Relaxed structures from a DFT study of Ir on Mo's site in free-standing monolayer 2H-MoTe2

They can include metastable forms and reference structures, such as a clean host or a free molecule. Learned potentials proposed many of the starting structures, and made any amorphous part.

A slab (IrMo35Te72, charge -1, net moment 2 μB), relaxed in r2SCAN+rVV10:
108
Lattice="21.2375 0 0 -10.6187 18.3922 0 0 0 20" pbc="T T F"
Te -1.777 5.238 8.116
Te -7.01 14.247 8.141
Te 5.271 17.323 8.119
Te 3.519 2.038 8.202
Te 7.069 2.037 8.215
Te 10.619 2.041 8.201
Te 14.177 2.026 8.215
Te 1.754 5.145 8.208
Te 5.297 5.104 8.212
Te 8.847 5.102 8.208
Te 12.399 5.098 8.216
Te 15.944 5.113 8.209
Te -3.542 8.203 8.21
Te 0.005 8.214 8.208
Te 3.537 8.183 8.201
Te 7.075 8.164 8.206
Te 10.618 8.169 8.209
Te 14.161 8.167 8.2
Te -5.291 11.227 8.199
Te 1.765 11.25 8.199
Te 5.299 11.227 8.203
Te 8.834 11.236 8.219
Te 12.403 11.228 8.217
Te -1.762 11.254 8.196
Te -3.526 14.303 8.217
Te 0.001 14.307 8.197
Te 3.535 14.298 8.223
Te 7.038 14.285 8.153
Te 10.624 14.276 8.214
Te -5.309 17.354 8.201
Te -1.771 17.37 8.202
Te 1.764 17.372 8.214
Te 17.745 2.03 8.266
Te -0.058 2.13 8.262
Te -8.839 17.277 8.275
Te 8.972 17.421 8.417
Mo 10.606 0.006 10
Ir 0.251 0.174 10.001
Mo 12.389 3.042 10
Mo 1.78 3.113 10
Mo 5.288 3.056 10
Mo 8.851 3.059 10
Mo 15.923 3.081 10
Mo -1.789 3.347 10
Mo 7.074 6.121 10
Mo 10.617 6.124 10
Mo 14.174 6.135 10
Mo -3.516 6.161 10
Mo -0.035 6.175 10
Mo 3.53 6.151 10
Mo -1.767 9.23 10
Mo 1.778 9.218 10
Mo 5.305 9.188 10
Mo 8.839 9.182 10
Mo 12.398 9.178 10
Mo 15.921 9.2 10
Mo -3.527 12.249 10
Mo 3.531 12.241 10
Mo 10.622 12.234 10
Mo -7.034 12.259 10
Mo -0.001 12.271 10
Mo 7.04 12.274 10
Mo -8.724 15.138 10
Mo 8.767 15.177 10
Mo -5.319 15.306 10
Mo -1.753 15.332 10
Mo 1.752 15.324 10
Mo 5.32 15.337 10
Mo 6.892 18.296 10
Mo -7.051 18.383 10
Mo -3.542 18.374 10
Mo 3.567 18.352 10
Te 8.972 17.42 11.584
Te 17.745 2.03 11.734
Te -0.057 2.131 11.739
Te -8.838 17.277 11.725
Te 3.519 2.038 11.798
Te 7.069 2.037 11.785
Te 10.619 2.041 11.799
Te 14.177 2.026 11.786
Te 1.754 5.145 11.792
Te 5.297 5.104 11.788
Te 8.847 5.102 11.792
Te 12.399 5.098 11.784
Te 15.944 5.113 11.792
Te -3.542 8.203 11.79
Te 0.005 8.214 11.792
Te 3.537 8.183 11.799
Te 7.075 8.164 11.794
Te 10.618 8.169 11.791
Te 14.161 8.167 11.8
Te -5.291 11.227 11.801
Te 1.765 11.25 11.801
Te 5.299 11.227 11.797
Te 8.834 11.236 11.781
Te 12.403 11.228 11.783
Te -1.762 11.255 11.804
Te -3.526 14.303 11.783
Te 0.001 14.307 11.803
Te 3.535 14.298 11.777
Te 7.038 14.285 11.847
Te 10.624 14.276 11.786
Te -5.309 17.354 11.799
Te -1.771 17.37 11.798
Te 1.764 17.372 11.786
Te -1.777 5.238 11.884
Te -7.01 14.247 11.859
Te 5.271 17.323 11.881

A slab (IrMo35Te72, charge -1, net moment 2 μB), relaxed in rev-vdW-DF2:
108
Lattice="21.2289 0 0 -10.6145 18.3848 0 0 0 20" pbc="T T F"
Te -1.778 5.234 8.1
Te -7.041 14.253 8.143
Te 5.287 17.322 8.1
Te 3.511 2.037 8.187
Te 7.063 2.035 8.202
Te 10.617 2.037 8.183
Te 14.177 2.022 8.201
Te 17.744 2.028 8.248
Te -0.056 2.157 8.23
Te 5.291 5.1 8.194
Te 8.843 5.095 8.193
Te 12.397 5.09 8.202
Te 15.941 5.107 8.192
Te 1.754 5.153 8.192
Te -3.541 8.201 8.197
Te 0.003 8.214 8.192
Te 3.535 8.185 8.186
Te 7.068 8.156 8.193
Te 10.614 8.155 8.189
Te 14.158 8.16 8.185
Te -5.294 11.226 8.178
Te 5.299 11.227 8.182
Te 8.826 11.215 8.205
Te 12.397 11.212 8.211
Te -1.764 11.256 8.181
Te 1.764 11.251 8.185
Te 10.618 14.227 8.157
Te -3.54 14.303 8.209
Te 0 14.307 8.181
Te 3.547 14.298 8.214
Te 7.068 14.289 8.159
Te -5.317 17.353 8.177
Te -1.774 17.364 8.188
Te 1.771 17.365 8.201
Te -8.856 17.264 8.275
Te 8.979 17.406 8.402
Mo 10.604 0.006 10
Ir 0.242 0.219 10.001
Mo 12.387 3.034 10
Mo 1.779 3.122 10
Mo 5.281 3.056 10
Mo 8.85 3.052 10
Mo 15.926 3.076 10
Mo -1.79 3.343 10
Mo 7.066 6.112 10
Mo 10.615 6.117 10
Mo 14.174 6.128 10
Mo -3.51 6.154 10
Mo -0.043 6.174 10
Mo 3.531 6.154 10
Mo -1.765 9.231 10
Mo 1.775 9.217 10
Mo 5.301 9.193 10
Mo 8.841 9.165 10
Mo 12.39 9.157 10
Mo 15.913 9.203 10
Mo -3.535 12.242 10
Mo 3.536 12.237 10
Mo 10.607 12.229 10
Mo -7.029 12.255 10
Mo -0.003 12.274 10
Mo 7.036 12.262 10
Mo 8.856 15.149 10
Mo 12.416 15.098 10
Mo -5.34 15.32 10
Mo -1.756 15.329 10
Mo 1.755 15.319 10
Mo 5.338 15.349 10
Mo 3.582 18.339 10
Mo 6.902 18.296 10
Mo -7.048 18.376 10
Mo -3.552 18.363 10
Te 8.979 17.406 11.598
Te -8.855 17.264 11.725
Te 3.511 2.037 11.813
Te 7.063 2.035 11.797
Te 10.617 2.037 11.816
Te 14.177 2.022 11.799
Te 17.744 2.029 11.752
Te -0.056 2.157 11.77
Te 5.291 5.1 11.805
Te 8.843 5.095 11.806
Te 12.397 5.09 11.797
Te 15.941 5.107 11.808
Te 1.754 5.153 11.807
Te -3.541 8.201 11.802
Te 0.003 8.214 11.807
Te 3.535 8.185 11.814
Te 7.068 8.156 11.806
Te 10.614 8.155 11.811
Te 14.158 8.16 11.815
Te -5.294 11.226 11.821
Te 5.299 11.227 11.817
Te 8.826 11.215 11.795
Te 12.397 11.212 11.789
Te -1.764 11.256 11.818
Te 1.764 11.251 11.814
Te 10.618 14.227 11.843
Te -3.54 14.303 11.79
Te 0 14.307 11.819
Te 3.547 14.298 11.786
Te 7.068 14.289 11.84
Te -5.317 17.353 11.823
Te -1.774 17.364 11.812
Te 1.771 17.365 11.799
Te -1.778 5.235 11.9
Te -7.041 14.253 11.857
Te 5.287 17.322 11.9

A slab (IrMo35Te72, charge -2, net moment 1 μB), relaxed in rev-vdW-DF2:
108
Lattice="21.2289 0 0 -10.6145 18.3848 0 0 0 20" pbc="T T F"
Te -1.748 5.155 8.093
Te -5.242 17.35 8.14
Te 5.197 17.305 8.086
Te 7.095 2.039 8.21
Te 10.627 2.042 8.187
Te 14.169 2.022 8.202
Te 17.723 2.013 8.248
Te 3.585 2.064 8.161
Te 1.759 5.108 8.162
Te 5.304 5.125 8.205
Te 8.856 5.111 8.192
Te 12.409 5.101 8.202
Te 15.96 5.105 8.206
Te -3.535 8.182 8.195
Te 0.001 8.167 8.217
Te 3.533 8.176 8.186
Te 7.081 8.18 8.195
Te 10.623 8.177 8.197
Te 14.162 8.175 8.188
Te -5.304 11.24 8.186
Te -1.771 11.238 8.18
Te 1.754 11.233 8.184
Te 5.293 11.229 8.187
Te 8.843 11.254 8.199
Te 12.387 11.252 8.203
Te -7.062 14.305 8.177
Te -3.535 14.298 8.207
Te -0.012 14.287 8.18
Te 3.509 14.281 8.203
Te 7.034 14.29 8.185
Te 10.609 14.329 8.19
Te -1.754 17.355 8.179
Te 1.743 17.351 8.195
Te 8.707 17.363 8.248
Te -8.74 17.398 8.257
Te -0.01 1.871 8.434
Mo 10.6 -0.001 10
Mo 3.756 0.065 9.999
Mo 12.39 3.049 10
Mo 1.902 3.124 9.999
Mo 5.317 3.077 9.999
Mo 8.873 3.071 10
Mo 15.928 3.06 10
Mo -1.799 3.282 9.999
Mo -3.461 6.143 10
Mo -0.023 6.092 10
Mo 7.09 6.14 10
Mo 10.626 6.13 10
Mo 14.177 6.143 10
Mo 3.504 6.151 10
Mo -5.31 9.207 10
Mo -1.778 9.218 10
Mo 1.78 9.209 10
Mo 5.3 9.194 10
Mo 8.851 9.205 10
Mo 12.396 9.199 10
Mo -3.533 12.244 10
Mo 3.519 12.234 10
Mo -7.054 12.273 10
Mo -0.012 12.256 10
Mo 7.046 12.254 10
Mo 10.613 12.284 10
Mo -8.806 15.291 10
Mo -5.31 15.345 10
Mo -1.752 15.322 10
Mo 1.731 15.304 10
Mo 5.264 15.343 10
Mo 8.793 15.267 10
Ir 10.592 17.991 10
Mo -3.514 18.34 10
Mo 3.535 18.322 10
Mo 6.787 18.289 10
Te -0.01 1.871 11.565
Te -8.74 17.398 11.742
Te 7.095 2.039 11.789
Te 10.627 2.042 11.813
Te 14.169 2.022 11.798
Te 17.723 2.013 11.751
Te 3.585 2.064 11.838
Te 1.759 5.108 11.837
Te 5.304 5.125 11.794
Te 8.856 5.111 11.808
Te 12.409 5.101 11.798
Te 15.96 5.105 11.793
Te -3.535 8.182 11.804
Te 0.001 8.166 11.783
Te 3.533 8.176 11.814
Te 7.081 8.18 11.805
Te 10.623 8.177 11.804
Te 14.162 8.175 11.812
Te -5.303 11.24 11.814
Te -1.771 11.238 11.819
Te 1.754 11.233 11.816
Te 5.293 11.229 11.813
Te 8.843 11.254 11.801
Te 12.387 11.252 11.797
Te -7.061 14.305 11.823
Te -3.535 14.298 11.792
Te -0.013 14.287 11.82
Te 3.509 14.281 11.797
Te 7.034 14.29 11.816
Te 10.609 14.329 11.81
Te -1.754 17.355 11.82
Te 1.743 17.351 11.805
Te 8.707 17.364 11.751
Te -1.747 5.155 11.906
Te -5.242 17.35 11.859
Te 5.197 17.305 11.914
